Relaxed crystal structures

LaMg3N3 (P-6m2), relaxed in r2SCAN:
{"group": "P-6m2", "cell": {"a": 3.455, "c": 9.043}, "sites": [["La", "1a", 0, 0, 0], ["Mg", "1d", "1/3", "2/3", 0.5], ["Mg", "2i", "2/3", "1/3", 0.2827], ["N", "1b", 0, 0, 0.5], ["N", "2h", "1/3", "2/3", 0.1795]]}

LaMg3N3 (Pnma), no spin, relaxed in r2SCAN:
{"group": "Pnma", "cell": {"a": 6.183, "b": 3.608, "c": 18.131}, "sites": [["La", "4c", 0.0068, 0.25, 0.8991], ["Mg", "4c", 0.3926, 0.75, 0.855], ["Mg", "4c", 0.3602, 0.25, 0.0256], ["Mg", "4c", 0.3501, 0.75, 0.213], ["N", "4c", 0.3064, 0.25, 0.8108], ["N", "4c", 0.2733, 0.75, 0.9697], ["N", "4c", 0.2597, 0.25, 0.1379]]}

LaMg3N3 (Pnma), relaxed in r2SCAN:
{"group": "Pnma", "cell": {"a": 10.661, "b": 3.575, "c": 10.143}, "sites": [["La", "4c", 0.1355, 0.75, 0.5823], ["Mg", "4c", 0.0762, 0.25, 0.9687], ["Mg", "4c", 0.2187, 0.75, 0.8592], ["Mg", "4c", 0.9239, 0.25, 0.7487], ["N", "4c", 0.1272, 0.75, 0.047], ["N", "4c", 0.1414, 0.25, 0.7722], ["N", "4c", 0.9104, 0.75, 0.6144]]}

LaMg3N3 (R-3m), relaxed in r2SCAN:
{"group": "R-3m", "cell": {"a": 3.563, "c": 218.937}, "sites": [["La", "6c", 0, 0, 0.6739], ["La", "6c", 0, 0, 0.0217], ["La", "6c", 0, 0, 0.3696], ["La", "6c", 0, 0, 0.7174], ["Mg", "6c", 0, 0, 0.0621], ["Mg", "6c", 0, 0, 0.4048], ["Mg", "6c", 0, 0, 0.0808], ["Mg", "6c", 0, 0, 0.756], ["Mg", "6c", 0, 0, 0.432], ["Mg", "6c", 0, 0, 0.7746], ["Mg", "6c", 0, 0, 0.1165], ["Mg", "6c", 0, 0, 0.4592], ["Mg", "6c", 0, 0, 0.1352], ["Mg", "6c", 0, 0, 0.8104], ["Mg", "6c", 0, 0, 0.4864], ["Mg", "6c", 0, 0, 0.829], ["N", "3a", 0, 0, 0], ["N", "6c", 0, 0, 0.3478], ["N", "6c", 0, 0, 0.6956], ["N", "6c", 0, 0, 0.0435], ["N", "6c", 0, 0, 0.3912], ["N", "6c", 0, 0, 0.0714], ["N", "6c", 0, 0, 0.4184], ["N", "6c", 0, 0, 0.7653], ["N", "6c", 0, 0, 0.4456], ["N", "6c", 0, 0, 0.1259], ["N", "6c", 0, 0, 0.4728], ["N", "6c", 0, 0, 0.8197], ["N", "3b", 0, 0, 0.5]]}

LaMg3N3 (P2/c), relaxed in r2SCAN:
{"group": "P2/c", "cell": {"a": 32.5, "b": 5.365, "c": 5.595, "beta": 92.07}, "sites": [["La", "4g", 0.342, 0.2304, 0.2376], ["La", "4g", 0.4204, 0.2493, 0.753], ["La", "2f", 0.5, 0.2573, 0.25], ["Mg", "2e", 0, 0.048, 0.25], ["Mg", "4g", 0.0362, 0.6013, 0.1226], ["Mg", "4g", 0.121, 0.5478, 0.8252], ["Mg", "4g", 0.1572, 0.0991, 0.6987], ["Mg", "4g", 0.0847, 0.8984, 0.4525], ["Mg", "4g", 0.2418, 0.0493, 0.3997], ["Mg", "4g", 0.2783, 0.6279, 0.2642], ["Mg", "4g", 0.2061, 0.4025, 0.0247], ["N", "4g", 0.0256, 0.2498, 0.9767], ["N", "4g", 0.1467, 0.748, 0.5514], ["N", "4g", 0.0954, 0.2495, 0.5983], ["N", "4g", 0.2672, 0.2597, 0.128], ["N", "4g", 0.2163, 0.7556, 0.1727], ["N", "4g", 0.3413, 0.2758, 0.6879], ["N", "4g", 0.4211, 0.2254, 0.191], ["N", "2f", 0.5, 0.7216, 0.25]]}

Mg3N2 (Pn-3m), no spin, relaxed in r2SCAN:
{"group": "Pn-3m", "origin": 2, "cell": {"a": 5.005}, "sites": [["Mg", "6d", 0.25, 0.75, 0.75], ["N", "4b", 0, 0, 0]]}

LaMg3N3 (I4132), relaxed in r2SCAN:
{"group": "I4_132", "cell": {"a": 9.41}, "sites": [["La", "8a", 0.125, 0.125, 0.125], ["Mg", "24h", 0.125, 0.3585, 0.8915], ["N", "24g", 0.125, 0.1447, 0.3947]]}

LaMg3N3 (Pc), relaxed in r2SCAN:
{"group": "Pc", "cell": {"a": 32.461, "b": 5.352, "c": 5.629, "beta": 92.29}, "sites": [["La", "2a", 0.342, 0.2287, 0.2376], ["La", "2a", 0.4202, 0.2511, 0.7563], ["La", "2a", 0.499, 0.2543, 0.2752], ["La", "2a", 0.5777, 0.2493, 0.7922], ["La", "2a", 0.6563, 0.2337, 0.31], ["Mg", "2a", -0.0001, 0.0486, 0.2404], ["Mg", "2a", 0.0361, 0.601, 0.1143], ["Mg", "2a", 0.9637, 0.601, 0.3664], ["Mg", "2a", 0.121, 0.5484, 0.8188], ["Mg", "2a", 0.8789, 0.5483, 0.662], ["Mg", "2a", 0.1571, 0.0987, 0.6937], ["Mg", "2a", 0.8426, 0.0988, 0.7869], ["Mg", "2a", 0.0847, 0.8986, 0.4448], ["Mg", "2a", 0.9151, 0.8988, 0.0361], ["Mg", "2a", 0.2417, 0.05, 0.3966], ["Mg", "2a", 0.7575, 0.0498, 0.0836], ["Mg", "2a", 0.2784, 0.6281, 0.2622], ["Mg", "2a", 0.722, 0.6214, 0.2168], ["Mg", "2a", 0.2061, 0.4029, 0.0203], ["Mg", "2a", 0.794, 0.4017, 0.4587], ["N", "2a", 0.0255, 0.2497, 0.9671], ["N", "2a", 0.9743, 0.2497, 0.5136], ["N", "2a", 0.1467, 0.7478, 0.5452], ["N", "2a", 0.8533, 0.748, 0.9355], ["N", "2a", 0.0954, 0.2496, 0.5919], ["N", "2a", 0.9044, 0.2497, 0.8889], ["N", "2a", 0.2672, 0.2598, 0.1249], ["N", "2a", 0.7329, 0.2596, 0.3555], ["N", "2a", 0.2163, 0.7559, 0.1694], ["N", "2a", 0.7834, 0.7556, 0.3107], ["N", "2a", 0.3413, 0.274, 0.6857], ["N", "2a", 0.4204, 0.2266, 0.1899], ["N", "2a", 0.4992, 0.7256, 0.2156], ["N", "2a", 0.5772, 0.2244, 0.2276], ["N", "2a", 0.6571, 0.2816, 0.7495]]}

Mg3N2 (P63/mmc), no spin, relaxed in r2SCAN:
{"group": "P6_3/mmc", "cell": {"a": 3.458, "c": 12.081}, "sites": [["Mg", "2b", 0, 0, 0.25], ["Mg", "4f", "1/3", "2/3", 0.0793], ["N", "2a", 0, 0, 0], ["N", "2c", "1/3", "2/3", 0.25]]}

LaMg3N3 (P63/mmc), relaxed in r2SCAN+rVV10:
{"group": "P6_3/mmc", "cell": {"a": 3.562, "c": 18.115}, "sites": [["La", "2a", 0, 0, 0], ["Mg", "4f", "1/3", "2/3", 0.1374], ["Mg", "2d", "1/3", "2/3", 0.75], ["N", "4f", "1/3", "2/3", 0.5861], ["N", "2c", "1/3", "2/3", 0.25]]}

LaMg3N3 (Pc), relaxed in r2SCAN+rVV10:
{"group": "Pc", "cell": {"a": 32.423, "b": 5.337, "c": 5.61, "beta": 92.31}, "sites": [["La", "2a", 0.342, 0.2279, 0.2376], ["La", "2a", 0.4201, 0.2529, 0.7563], ["La", "2a", 0.4989, 0.2526, 0.2756], ["La", "2a", 0.5776, 0.2512, 0.7924], ["La", "2a", 0.6562, 0.232, 0.3098], ["Mg", "2a", 0.9998, 0.0487, 0.2412], ["Mg", "2a", 0.0361, 0.6011, 0.115], ["Mg", "2a", 0.9635, 0.6011, 0.3674], ["Mg", "2a", 0.1209, 0.5485, 0.8193], ["Mg", "2a", 0.8787, 0.5484, 0.6632], ["Mg", "2a", 0.1571, 0.0988, 0.694], ["Mg", "2a", 0.8424, 0.0988, 0.7882], ["Mg", "2a", 0.0846, 0.8986, 0.4455], ["Mg", "2a", 0.915, 0.8988, 0.0371], ["Mg", "2a", 0.2418, 0.05, 0.3966], ["Mg", "2a", 0.7573, 0.0499, 0.0853], ["Mg", "2a", 0.2784, 0.6283, 0.2621], ["Mg", "2a", 0.7216, 0.6222, 0.2191], ["Mg", "2a", 0.206, 0.4029, 0.0204], ["Mg", "2a", 0.7938, 0.4019, 0.4604], ["N", "2a", 0.0254, 0.2496, 0.9679], ["N", "2a", 0.9742, 0.2496, 0.5145], ["N", "2a", 0.1467, 0.7477, 0.5456], ["N", "2a", 0.853, 0.7479, 0.9368], ["N", "2a", 0.0953, 0.2497, 0.5923], ["N", "2a", 0.9043, 0.2498, 0.89], ["N", "2a", 0.2672, 0.2598, 0.1249], ["N", "2a", 0.7326, 0.2597, 0.3571], ["N", "2a", 0.2163, 0.7559, 0.1695], ["N", "2a", 0.7832, 0.7558, 0.3123], ["N", "2a", 0.3414, 0.2732, 0.6871], ["N", "2a", 0.4204, 0.2302, 0.1917], ["N", "2a", 0.4991, 0.7292, 0.2176], ["N", "2a", 0.5771, 0.2285, 0.2296], ["N", "2a", 0.657, 0.279, 0.753]]}

LaMg3N3 (C2/m), relaxed in r2SCAN:
{"group": "C2/m", "cell": {"a": 11.848, "b": 3.545, "c": 18.744, "beta": 92.04}, "sites": [["La", "4i", 0.3663, 0, 0.4492], ["La", "4i", 0.4282, 0, 0.0891], ["Mg", "4i", 0.0688, 0, 0.2443], ["Mg", "4i", 0.088, 0, 0.4049], ["Mg", "4i", 0.1742, 0, 0.0354], ["Mg", "4i", 0.2399, 0, 0.6814], ["Mg", "4i", 0.2918, 0, 0.8233], ["Mg", "4i", 0.4151, 0, 0.2744], ["N", "2a", 0, 0, 0], ["N", "2c", 0, 0, 0.5], ["N", "4i", 0.0542, 0, 0.6697], ["N", "4i", 0.2406, 0, 0.9274], ["N", "4i", 0.2432, 0, 0.249], ["N", "4i", 0.302, 0, 0.5794], ["N", "4i", 0.468, 0, 0.8072]]}
